Relaxed structures: amorphous SiO2/HfO2 with an oxide layer of 75% Tb and 25% Po

Each slab has the added oxide between SiO2 below and HfO2 above. Learned potentials melted, quenched and relaxed it. DFT then relaxed only its middle, for up to 12 steps.

A slab (Hf24O109Po2Si24Tb6), relaxed in r2SCAN:
165
Lattice="10.5 0 0 0 10.5 0 0 0 29" pbc="T T F"
O 7.251 0.693 5.303
O 0.292 7.362 5.334
O 4.544 0.043 5.387
O 9.718 9.804 5.419
O 3.735 7.748 5.528
O 1.915 9.595 5.459
O 5.562 2.706 5.777
O 0.119 4.393 5.752
Si 5.759 1.071 5.94
Si 0.486 8.895 5.904
Si 3.477 9.357 5.909
Si 8.717 0.44 6.035
O 9.642 1.796 6.033
O 4.323 5.068 6.033
Si 0.344 5.976 6.231
Si 3.5 6.407 6.49
Si 5.507 4.121 6.649
Si 10.071 3.192 6.746
O 1.92 6.02 6.708
O 6.832 5.11 6.78
O 9.479 6.137 7.16
O 5.866 0.78 7.537
O 8.721 3.647 7.511
O 0.529 8.757 7.538
O 3.595 9.379 7.537
O 8.28 10.356 7.507
Si 8.234 5.179 7.648
O 4.152 6.838 7.917
O 6.113 8.684 7.923
O 0.654 3.058 7.962
O 5.189 3.599 8.157
Si 6.819 10.139 8.19
Si 4.563 8.34 8.341
O 3.041 2.014 8.371
O 0.574 0.648 8.534
Si 1.488 1.94 8.81
Si 0.458 9.596 8.91
O 7.782 5.578 9.107
Si 4.138 2.94 9.201
O 9.584 9.065 9.615
O 6.855 0.096 9.757
O 4.454 8.264 9.922
O 3.347 4.096 9.967
O 1.588 9.581 10.092
O 5.007 1.996 10.203
O 1.58 1.834 10.486
Si 8.314 5.79 10.594
Tb 3.769 6.234 10.569
O 9.912 5.681 10.748
Si 6.192 1.115 10.851
O 1.75 6.698 10.879
O 7.927 7.351 10.891
Si 9.039 8.578 11.038
Si 1.567 0.263 11.238
O 7.565 4.698 11.49
O 7.299 2.087 11.556
Si 0.445 6.528 11.749
O 8.214 9.6 11.933
O 5.536 0.203 12.037
O 10.208 7.977 12.022
O 2.916 0.114 12.091
O 0.245 0.326 12.085
Tb 1.453 3.642 12.15
Si 8.039 3.351 12.254
O 9.631 3.172 12.416
O 5.164 6.465 12.355
O 3.16 4.927 12.585
Po 6.489 8.375 12.796
Si 4.223 0.118 13.045
O 0.603 5.628 13.073
Si 4.378 5.527 13.443
Tb 9.6 10.042 13.741
O 7.646 3.617 13.843
O 4.503 9.157 13.798
O 7.568 7.066 13.853
O 4.214 1.347 14.032
O 5.174 4.217 13.972
O 1.385 3.085 14.239
O 7.377 9.538 14.387
Tb 9.743 3.113 14.733
O 3.881 6.408 14.691
Si 6.436 3.973 14.926
O 0.97 10.255 14.898
O 8.718 1.216 15.037
O 9.957 8.177 15.224
Tb 1.442 5.591 15.274
Tb 3.053 2.177 15.607
O 1.999 7.765 15.601
Hf 7.89 7.774 15.744
Hf 4.108 8.178 15.695
O 6.283 2.662 15.833
O 6.701 5.279 15.842
Si 0.855 8.898 15.76
O 9.854 4.829 15.978
Po 7.067 0.64 16.074
O 6.015 8.212 16.149
O 2.855 4.254 16.301
O 3.451 9.964 16.284
O 8.394 9.594 16.763
O 0.82 9.347 17.336
O 1.101 5.86 17.611
O 8.094 6.822 17.644
O 3.929 1.566 17.671
O 4.407 6.742 17.661
O 8.195 1.429 17.751
Hf 6.247 5.462 17.843
O 0.957 1.321 17.896
Hf 9.694 5.319 18.031
Hf 2.604 10.45 18.01
Hf 2.944 5.244 18.145
Hf 9.723 10.461 18.087
O 4.867 4.141 18.344
O 7.723 4.201 18.323
O 10.035 3.587 18.994
O 3.192 8.956 19.024
O 2.534 3.589 19.249
O 6.269 8.704 19.297
O 9.408 9.038 19.292
Hf 4.34 2.477 19.37
Hf 8.086 2.585 19.434
Hf 0.996 2.41 19.623
Hf 4.546 7.726 19.598
Hf 7.995 7.76 19.616
O 6.243 1.871 19.773
O 6.266 6.199 19.783
O 9.468 6.202 19.814
O 2.729 1.075 19.868
O 9.689 1.183 19.851
O 3.036 6.22 19.879
O 0.99 9.659 21.45
O 7.986 9.659 21.449
O 0.989 4.409 21.453
O 4.489 4.407 21.451
O 7.986 4.409 21.454
O 4.487 9.656 21.452
O 0.989 1.686 21.646
O 4.488 1.683 21.646
O 7.987 1.685 21.645
O 0.987 6.934 21.644
O 4.488 6.931 21.646
O 7.987 6.934 21.645
Hf 2.737 0.569 21.937
Hf 6.237 0.568 21.936
Hf 9.738 0.571 21.933
Hf 2.736 5.818 21.934
Hf 6.237 5.818 21.937
Hf 9.737 5.819 21.937
Hf 0.989 3.154 23.037
Hf 4.489 3.153 23.035
Hf 7.988 3.154 23.036
Hf 0.989 8.404 23.033
Hf 4.488 8.402 23.035
Hf 7.988 8.404 23.032
O 2.738 4.445 23.407
O 6.235 4.445 23.409
O 9.737 4.447 23.409
O 2.737 9.695 23.409
O 6.238 9.695 23.408
O 9.737 9.697 23.402
O 2.738 2.004 23.463
O 6.238 2.004 23.462
O 9.738 2.006 23.461
O 2.737 7.254 23.459
O 6.238 7.254 23.462
O 9.738 7.257 23.46

A slab (Hf24O109Po2Si24Tb6), relaxed in r2SCAN:
165
Lattice="10.5 0 0 0 10.5 0 0 0 29" pbc="T T F"
O 6.674 5.241 5.01
O 9.338 4.465 5.15
O 8.583 6.984 5.239
O 5.724 2.921 5.254
O 5.652 0.36 5.383
O 0.932 2.723 5.526
O 3.814 4.537 5.465
O 0.122 8.522 5.481
O 7.84 9.416 5.478
Si 8.158 5.497 5.639
O 5.369 8.294 5.63
O 1.144 0.239 5.724
Si 5.435 4.437 5.708
O 3.397 1.702 5.817
O 3.029 6.829 5.846
Si 9.041 8.372 5.896
Si 5.002 1.686 6
Si 6.322 9.556 6.044
Si 0.051 3.935 6.104
Si 1.845 1.586 6.227
O 1.177 5.092 6.326
Si 1.333 9.261 6.328
Si 2.759 5.348 6.428
O 2.973 9.179 6.371
Si 4.019 7.942 6.462
O 5.596 4.886 7.271
O 8.157 5.403 7.267
O 5.412 1.902 7.545
O 9.838 3.473 7.499
O 8.956 8.503 7.517
O 6.14 9.698 7.661
O 1.737 1.59 7.846
O 4.577 7.365 7.898
O 0.969 8.95 7.885
O 3.217 5.222 8.01
Si 8.679 4.283 8.317
Si 4.744 5.787 8.324
Si 9.995 9.21 8.53
O 9.903 0.354 8.579
Si 6.31 2.225 8.843
O 7.448 3.324 8.775
Si 0.668 1.324 9.086
Si 6.242 9.928 9.228
O 7.011 0.851 9.397
O 9.269 4.794 9.721
O 5.176 2.801 9.83
O 5.197 5.649 9.834
O 0.082 2.558 9.922
O 6.864 8.641 10.013
O 9.787 8.589 9.983
O 4.854 10.213 10.056
O 1.663 0.585 10.188
Si 9.819 3.696 10.866
Si 4.77 2.806 11.359
Si 4.921 5.728 11.439
O 3.184 2.504 11.466
Si 2.315 1.127 11.556
Si 6.773 8.179 11.577
Si 9.739 8.645 11.594
O 8.615 3.039 11.718
Si 4.934 10.484 11.658
O 0.383 4.478 11.765
O 3.485 6.185 11.88
O 6.109 6.749 11.94
O 5.548 1.491 12.039
O 5.23 4.199 12.045
O 8.282 8.07 12.133
O 9.707 10.217 12.065
O 3.387 10.495 12.138
O 0.41 7.802 12.229
O 5.887 9.359 12.332
O 1.22 1.334 12.701
Tb 1.469 6.032 12.712
Si 0.011 0.425 13.285
Tb 7.678 2.096 13.475
O 9.588 1.344 14.223
O 0.601 9.848 14.33
Po 8.42 5.745 14.387
O 10.419 5.578 14.473
O 8.207 3.83 14.678
O 2.17 7.125 14.709
Po 2.739 9.03 14.668
O 6.274 1.169 14.926
O 4.407 9.209 15.844
Tb 10.426 3.743 16.193
O 8.694 5.945 16.332
Hf 5.92 10.468 16.344
Tb 0.218 0.509 16.356
O 1.644 2.232 16.412
Tb 0.494 7.062 16.408
O 1.714 9.183 16.419
O 7.444 9.236 16.399
O 9.188 2.021 16.849
O 1.408 5.189 16.953
O 4.362 0.572 17.934
O 6.962 0.594 18.129
Hf 2.886 2.182 18.078
O 4.045 3.931 18.117
O 9.681 10.172 18.091
O 6.888 3.908 18.164
O 9.457 4.142 18.231
O 6.803 7.279 18.22
O 9.392 7.386 18.231
O 4.031 7.15 18.338
O 1.516 7.348 18.29
Hf 7.968 9.005 18.324
Tb 2.835 9.14 18.444
Hf 8.074 2.318 18.464
Hf 7.954 5.679 18.536
O 1.593 0.67 18.585
Hf 2.688 5.571 18.597
O 1.688 3.404 19.079
Hf 5.353 3.872 19.744
Hf 0.083 0.133 19.829
Hf 5.45 0.483 19.785
Hf 5.395 7.37 19.768
O 6.519 9.193 19.77
Hf 0.068 4.051 19.899
Hf 0.148 7.43 19.852
O 6.5 5.586 20.015
O 3.982 2.074 20.137
O 9.49 2.09 20.055
O 6.584 2.186 20.056
O 1.248 5.69 20.084
O 1.29 9.085 20.114
O 3.969 5.493 20.287
O 9.18 5.691 20.262
O 9.201 9.085 20.296
O 4.105 9.188 20.252
O 5.139 0.356 21.92
O 10.391 0.365 21.925
O 5.133 3.859 21.916
O 10.384 3.873 21.922
O 5.141 7.355 21.923
O 10.393 7.379 21.932
O 2.61 0.363 22.117
O 7.86 0.363 22.121
O 2.604 3.862 22.108
O 7.856 3.869 22.115
O 2.611 7.365 22.12
O 7.862 7.367 22.127
Hf 3.72 2.113 22.397
Hf 8.97 2.118 22.402
Hf 3.724 5.612 22.399
Hf 8.975 5.617 22.411
Hf 3.726 9.113 22.404
Hf 8.979 9.118 22.416
Hf 1.137 0.366 23.51
Hf 6.386 0.361 23.508
Hf 1.136 3.866 23.505
Hf 6.382 3.862 23.503
Hf 1.142 7.367 23.515
Hf 6.387 7.36 23.512
O 2.28 2.117 23.927
O 5.085 2.113 23.874
O 7.527 2.114 23.927
O 10.336 2.125 23.876
O 2.286 5.612 23.926
O 5.089 5.605 23.877
O 7.532 5.611 23.936
O 10.344 5.622 23.885
O 2.285 9.118 23.932
O 5.09 9.109 23.881
O 7.532 9.114 23.938
O 10.342 9.126 23.896

A slab (Hf24O109Po2Si24Tb6), relaxed in r2SCAN:
165
Lattice="10.5 0 0 0 10.5 0 0 0 29" pbc="T T F"
O 9.456 5.36 5.161
O 6.75 5.894 5.183
O 4.896 7.964 5.157
O 4.37 0.25 5.457
O 1.628 4.806 5.543
O 0.571 7.324 5.457
O 4.18 5.397 5.615
O 2.514 9.02 5.559
Si 5.356 6.507 5.776
O 6.089 2.103 5.924
O 3.513 2.834 5.902
Si 0.357 5.767 5.896
Si 4.083 9.208 5.881
O 0.042 10.028 5.911
Si 8.049 5.33 5.988
Si 1.043 8.726 6.118
Si 3.06 4.377 6.216
Si 4.574 1.642 6.275
O 7.927 3.803 6.496
O 8.487 1.21 6.693
Si 7.349 2.369 6.904
Si 9.803 0.37 7.115
O 8.207 6.273 7.308
O 5.62 6.753 7.359
O 0.142 5.611 7.517
O 4.476 9.098 7.462
O 1.114 8.47 7.71
O 0.369 1.413 7.82
O 2.906 4.525 7.839
O 4.504 1.344 7.88
O 9.441 9.755 8.244
Si 4.758 7.742 8.296
O 6.78 2.412 8.441
Si 9.351 6.058 8.422
O 3.315 7.041 8.462
Si 0.017 8.71 8.868
Si 5.683 1.272 9.026
Si 0.816 2.448 9.114
O 8.842 4.771 9.232
Si 2.589 5.421 9.181
O 1.185 4.025 9.337
O 9.635 7.406 9.269
O 6.608 0.057 9.482
O 2.033 1.554 9.689
O 5.497 7.986 9.746
O 0.921 9.314 10.016
O 1.712 6.432 10.233
O 4.656 1.423 10.336
O 10.034 2.486 10.261
O 3.632 4.752 10.35
Si 9.386 3.994 10.505
Si 3.137 1.411 10.826
O 6.243 5.819 10.944
Tb 7.5 9.485 11.139
Si 5.385 7.199 11.178
O 8.054 3.542 11.371
O 10.026 5.146 11.425
Si 1.212 9.735 11.517
O 2.612 0.115 11.7
O 5.565 3.505 11.745
Si 4.037 4.028 11.729
Si 2.231 6.92 11.681
O 3.856 7.043 11.705
Si 6.798 4.53 11.807
O 3.031 2.704 11.855
O 8.821 7.878 11.995
O 10.407 10.471 12.061
O 6.147 8.144 12.243
O 1.682 8.367 12.304
O 1.655 5.865 12.788
Tb 9.622 1.729 12.899
Si 0.181 5.173 12.895
O 7.693 0.265 12.96
O 3.851 4.63 13.249
O 7.22 5.168 13.21
O 0.339 3.605 13.269
Po 8.098 7.055 13.628
O 9.846 6.022 13.986
Tb 2.33 2.884 14.073
O 3.773 1.15 14.159
O 1.054 1.091 14.3
Tb 2.672 9.769 14.524
Si 7.801 10.477 14.559
O 3.795 7.733 14.741
O 8.943 1.081 14.98
Po 4.344 5.892 15.125
O 8.225 8.991 15.054
O 6.258 3.025 15.26
O 6.458 0.147 15.484
Hf 5.032 1.618 15.611
O 6.223 6.197 15.735
O 3.507 3.301 15.843
O 0.934 9.604 16.029
Hf 0.174 1.113 16.096
O 0.28 3.107 16.114
O 3.774 10.045 16.436
Tb 6.927 4.176 16.987
Tb 6.857 8.863 16.992
O 8.916 5.2 17.33
O 1.86 1.719 17.505
O 5.07 2.159 17.622
O 1.659 7.405 17.558
O 8.682 7.833 17.631
Hf 0.002 8.739 17.611
O 9.598 0.094 17.728
O 8.519 2.631 17.753
Hf 3.313 3.411 17.788
O 5.018 7.87 17.763
Hf 10.209 3.816 17.894
O 4.524 5.003 17.939
Hf 3.229 8.849 17.904
O 1.732 4.579 18.189
O 6.873 10.48 18.578
O 1.4 9.648 18.773
O 6.89 5.234 18.999
Hf 8.518 1.23 19.109
Hf 8.576 6.372 19.108
Hf 5.286 6.466 19.213
Hf 1.827 0.967 19.3
Hf 5.311 1.058 19.26
Hf 1.441 6.293 19.259
O 3.72 10.292 19.26
O 10.212 5.138 19.526
O 10.45 2.132 19.581
O 10.391 7.656 19.609
O 3.404 2.381 19.678
O 3.314 7.302 19.675
O 6.91 7.638 19.733
O 6.871 2.273 19.797
O 1.639 1.15 21.354
O 5.149 1.15 21.355
O 8.64 1.148 21.358
O 1.639 6.4 21.354
O 5.146 6.401 21.356
O 8.639 6.397 21.358
O 1.638 3.673 21.547
O 5.141 3.675 21.549
O 1.641 8.925 21.546
O 5.143 8.925 21.55
O 8.638 3.673 21.554
O 8.641 8.924 21.552
Hf 3.391 2.561 21.838
Hf 6.889 2.558 21.843
Hf 10.388 2.558 21.841
Hf 3.391 7.811 21.838
Hf 6.892 7.808 21.842
Hf 10.39 7.809 21.84
Hf 1.64 5.145 22.936
Hf 5.141 5.144 22.938
Hf 8.639 5.144 22.941
Hf 1.642 10.394 22.936
Hf 5.144 10.394 22.939
Hf 8.642 10.393 22.941
O 3.392 1.187 23.306
O 6.891 1.185 23.317
O 10.391 1.186 23.313
O 3.389 6.437 23.308
O 6.89 6.435 23.315
O 10.389 6.436 23.312
O 3.388 3.997 23.362
O 6.887 3.994 23.368
O 10.391 3.996 23.365
O 3.391 9.247 23.363
O 6.892 9.243 23.367
O 10.393 9.246 23.364

A slab (Hf24O109Po2Si24Tb6), relaxed in r2SCAN:
165
Lattice="10.5 0 0 0 10.5 0 0 0 29" pbc="T T F"
O 3.771 7.743 5.199
O 9.585 5.311 5.303
O 9.465 2.635 5.426
O 9.933 0.17 5.477
O 1.26 6.575 5.476
O 5.697 9.625 5.48
O 1.648 9.165 5.577
O 7.476 1.032 5.84
Si 2.315 7.725 5.895
O 9.752 8.157 5.856
Si 10.224 6.617 6.041
O 6.062 6.858 5.97
Si 5.131 8.196 5.986
Si 9.016 1.282 6.194
O 4.958 1.707 6.176
Si 9.757 3.975 6.231
Si 0.182 9.459 6.193
Si 6.038 0.501 6.303
O 5.662 4.224 6.545
O 0.708 3.971 6.948
Si 4.71 3.021 7.114
O 3.136 3.356 7.142
Si 5.891 5.716 7.144
O 8.655 4.036 7.419
O 2.402 7.455 7.506
O 9.818 6.382 7.612
O 4.741 8.423 7.557
O 9.345 1.273 7.814
O 0.458 9.829 7.769
O 6.136 0.165 7.862
Si 1.774 3.389 8.013
O 4.539 5.926 8.036
O 7.151 5.95 8.133
Si 8.667 5.42 8.253
Si 3.788 7.325 8.312
O 1.317 1.88 8.444
Si 0.189 0.711 8.603
O 5.104 2.772 8.659
O 2.066 4.2 9.387
Si 5.899 0.009 9.453
O 4.308 10.162 9.679
O 8.872 5.267 9.865
O 3.678 7.594 9.884
O 6.911 9.369 9.898
O 10.402 0.228 10.13
Si 5.517 2.869 10.197
O 6.033 1.331 10.455
O 6.738 3.881 10.454
Si 3.612 9.056 10.597
O 2.062 9.383 10.748
Tb 7.979 7.821 10.761
O 10.165 8.11 10.828
O 9.099 2.709 10.941
Si 2.643 3.975 10.923
Si 8.275 4.065 10.9
O 4.224 3.489 10.95
Si 0.478 9.46 11.035
O 6.128 6.77 11.445
O 1.86 2.671 11.525
O 2.377 5.275 11.825
O 4.449 8.957 12.007
O 8.381 4.802 12.328
Tb 9.082 1.203 12.505
O 7.88 9.652 12.525
O 0.339 9.988 12.571
Po 4.853 6.998 12.881
O 2.902 0.671 12.979
Si 2.039 2.085 13.029
O 8.368 7.227 13.037
O 6.682 1.724 13.302
Tb 0.974 6.257 13.274
O 2.574 7.782 13.395
Tb 5.11 0.129 13.573
O 0.543 1.963 13.659
Si 8.213 5.661 13.657
Si 7.69 8.576 13.689
O 3.007 3.046 13.897
Hf 1.91 9.609 13.948
O 6.058 8.399 13.992
O 6.745 5.602 14.317
O 9.53 5.452 14.546
O 8.774 1.593 14.693
O 0.456 8.321 14.832
Si 7.152 1.796 14.88
O 1.825 5.521 15.024
O 8.308 8.782 15.133
O 3.798 9.673 15.302
O 1.585 0.395 15.433
O 6.395 0.445 15.436
O 6.793 3.16 15.646
Hf 2.904 3.826 15.661
Hf 0.008 1.616 15.876
O 4.344 5.245 15.884
Si 9.756 8.633 15.884
O 0.967 3.377 16.204
Po 2.933 7.222 16.26
Hf 6.416 5.023 16.376
O 9.851 10.116 16.525
O 3.614 2.299 16.795
Tb 10.289 5.228 16.765
O 6.929 6.97 16.828
Tb 5.932 9.191 16.821
O 9.667 7.478 16.989
Hf 2.843 0.289 17.129
O 8.891 1.908 17.308
O 1.606 6.291 17.479
O 2.19 8.856 17.52
O 4.484 7.264 17.585
O 1.106 1.29 17.696
O 8.153 4.867 17.672
O 4.755 0.25 17.849
O 5.544 4.183 18.076
O 7.659 9.163 18.276
Hf 9.177 0.036 18.424
Hf 8.045 7.147 18.536
Hf 4.736 2.281 18.668
O 10.343 3.972 18.686
Hf 8.45 3.091 18.876
O 3.125 4.012 18.878
Hf 1.445 2.837 19.021
Hf 4.499 5.728 19.004
Hf 1.103 7.748 19.014
O 10.489 9.385 19.13
O 6.672 1.904 19.263
O 3.004 1.414 19.416
O 9.923 6.665 19.393
O 6.391 6.461 19.474
O 9.816 1.601 19.569
O 2.873 6.747 19.574
O 1.219 2.757 21.097
O 4.725 2.756 21.091
O 8.223 2.758 21.094
O 1.224 8.008 21.107
O 4.726 8.009 21.107
O 8.227 8.011 21.108
O 1.223 0.231 21.294
O 4.724 0.229 21.294
O 8.224 0.23 21.301
O 1.225 5.482 21.295
O 4.725 5.483 21.29
O 8.224 5.485 21.296
Hf 2.974 1.347 21.577
Hf 6.473 1.345 21.579
Hf 9.973 1.348 21.583
Hf 2.975 6.599 21.588
Hf 6.474 6.6 21.587
Hf 9.975 6.601 21.589
Hf 1.223 4.011 22.681
Hf 4.724 4.01 22.675
Hf 8.222 4.009 22.679
Hf 1.224 9.264 22.69
Hf 4.723 9.264 22.691
Hf 8.224 9.262 22.694
O 2.975 2.718 23.046
O 6.472 2.716 23.048
O 9.97 2.717 23.054
O 2.975 5.158 23.109
O 6.471 5.157 23.108
O 9.973 5.158 23.109
O 2.974 7.97 23.061
O 6.475 7.968 23.063
O 9.977 7.97 23.064
O 2.973 10.414 23.111
O 6.47 10.411 23.115
O 9.975 10.413 23.115

A slab (Hf24O109Po2Si24Tb6), relaxed in r2SCAN:
165
Lattice="10.5 0 0 0 10.5 0 0 0 29" pbc="T T F"
O 0.125 0.099 5.011
O 0.422 7.996 5.069
O 2.744 9.601 5.218
O 8.546 9.056 5.315
O 8.246 1.367 5.436
Si 1.164 9.407 5.477
O 7.656 3.997 5.62
O 8.871 6.288 5.579
Si 9.131 0.048 5.718
Si 9.46 7.758 5.799
O 4.395 0.877 6.168
O 6.388 6.367 6.155
O 4.925 8.612 6.233
Si 7.792 2.586 6.425
Si 7.702 5.45 6.354
Si 3.871 9.848 6.403
O 3.899 6.18 6.876
Si 5.206 7.167 6.916
O 3.931 3.467 6.979
O 6.352 2.299 7.079
O 1.158 9.436 7.089
Si 4.771 2.083 7.211
O 9.299 10.493 7.348
O 9.624 7.905 7.434
O 8.867 2.793 7.637
Si 3.706 4.853 7.811
Si 10.282 9.322 7.895
O 7.91 5.144 7.96
O 3.472 9.816 7.991
O 2.251 5.004 8.51
O 5.641 7.363 8.481
O 4.45 1.598 8.724
Si 8.786 3.986 8.748
O 4.909 4.865 8.926
O 10.214 4.626 9.184
Si 3.627 0.289 9.274
Si 5.317 6.259 9.646
O 10.383 9.139 9.555
Si 1.237 4.641 9.691
O 2.19 0.716 9.93
O 7.985 3.447 9.992
O 10.184 1.55 10.215
O 1.691 3.215 10.248
O 7.812 0.144 10.296
O 3.931 6.82 10.307
O 4.427 10.021 10.391
Si 1.214 1.75 10.7
O 6.485 6.341 10.697
Tb 6.359 9.12 10.731
O 1.56 5.695 10.896
Si 8.965 0.877 11.09
Si 9.989 8.772 11.138
O 8.621 7.911 11.29
Si 3.039 6.11 11.434
Si 7.766 3.42 11.586
O 6.142 3.34 11.682
O 3.734 4.717 11.945
O 0.66 8.068 12.03
O 9.807 10.224 11.954
O 8.461 2.043 12.121
O 1.389 1.757 12.329
O 8.354 4.726 12.287
Hf 7.544 6.551 12.501
O 5.716 10.347 12.503
Si 5.105 4.081 12.65
O 2.973 7.08 12.708
O 6.098 8.033 12.71
Po 3.878 0.745 12.926
Si 1.778 8.062 13.23
O 2.32 9.601 13.349
O 4.356 2.898 13.466
O 5.847 5.271 13.462
Tb 2.095 3.5 13.845
Si 5.902 9.299 13.854
Tb 0.713 0.455 14.187
O 8.328 7.245 14.189
O 7.433 9.769 14.183
O 0.13 4.777 14.398
O 4.763 0.044 14.618
O 2.747 1.521 14.732
O 1.417 7.498 14.689
O 9.93 9.334 14.82
Si 8.422 8.706 14.859
O 2.835 5.075 15.111
O 5.45 8.253 15.108
O 0.228 2.37 15.159
Si 9.794 3.725 15.334
Tb 4.772 6.077 15.258
O 8.252 3.359 15.409
Hf 1.082 5.919 15.966
O 5.374 3.216 16.191
Hf 4.338 1.494 16.29
O 6.351 0.761 16.504
O 8.177 8.787 16.468
O 0.965 0.242 16.695
O 10.418 4.173 16.805
O 10.182 6.994 16.779
Hf 10.317 8.921 16.872
Hf 7.125 2.567 16.967
Tb 6.026 9.038 17.14
O 5.336 6.574 17.242
O 2.682 2.523 17.412
Hf 0.584 2.201 17.463
O 4.018 10.374 17.563
O 1.722 8.479 17.695
O 2.148 5.806 17.764
O 9.066 1.771 17.91
O 7.538 4.364 18.105
Hf 2.265 10.232 18.488
O 5.761 1.949 18.569
Hf 6.361 5.795 18.725
O 7.039 7.766 18.739
O 9.769 9.277 18.752
Hf 2.695 4.17 18.931
O 0.833 3.566 19.095
O 0.753 0.967 19.212
O 4.882 4.507 19.309
Hf 1.686 7.222 19.359
Tb 9.315 4.32 19.624
O 10.347 6.616 19.606
Hf 9.298 0.711 19.778
Hf 8.7 7.849 19.844
O 2.411 9.078 20.093
O 3.234 2.518 20.182
O 8.305 2.403 20.348
Po 5.269 2.691 20.316
O 2.624 5.759 20.282
O 7.843 5.934 20.305
O 8.065 9.688 20.415
O 4.136 0.705 21.974
O 9.389 0.706 21.985
O 4.137 4.212 21.979
O 9.388 4.209 21.986
O 4.136 7.705 21.976
O 9.389 7.703 21.985
O 1.61 0.705 22.172
O 6.861 0.706 22.175
O 1.607 4.209 22.166
O 6.862 4.207 22.176
O 1.606 7.702 22.172
O 6.861 7.706 22.178
Hf 2.726 2.458 22.453
Hf 7.979 2.456 22.466
Hf 2.727 5.956 22.458
Hf 7.979 5.958 22.469
Hf 2.724 9.454 22.455
Hf 7.977 9.456 22.468
Hf 0.144 0.704 23.566
Hf 5.387 0.705 23.56
Hf 0.145 4.205 23.567
Hf 5.391 4.206 23.563
Hf 0.142 7.703 23.57
Hf 5.386 7.706 23.564
O 4.094 2.457 23.928
O 9.348 2.456 23.94
O 4.092 5.965 23.937
O 9.346 5.962 23.946
O 4.093 9.457 23.928
O 9.35 9.457 23.939
O 1.291 2.458 23.983
O 6.535 2.456 23.987
O 1.291 5.951 23.99
O 6.534 5.954 23.991
O 1.292 9.453 23.989
O 6.535 9.456 23.991
